Relaxed crystal structures

BeSiN2 (P3m1), relaxed in r2SCAN:
{"group": "P3m1", "cell": {"a": 2.877, "c": 4.69}, "sites": [["Be", "1a", 0, 0, 0], ["Si", "1b", "1/3", "2/3", 0.5374], ["N", "1a", 0, 0, 0.3966], ["N", "1b", "1/3", "2/3", 0.8944]]}
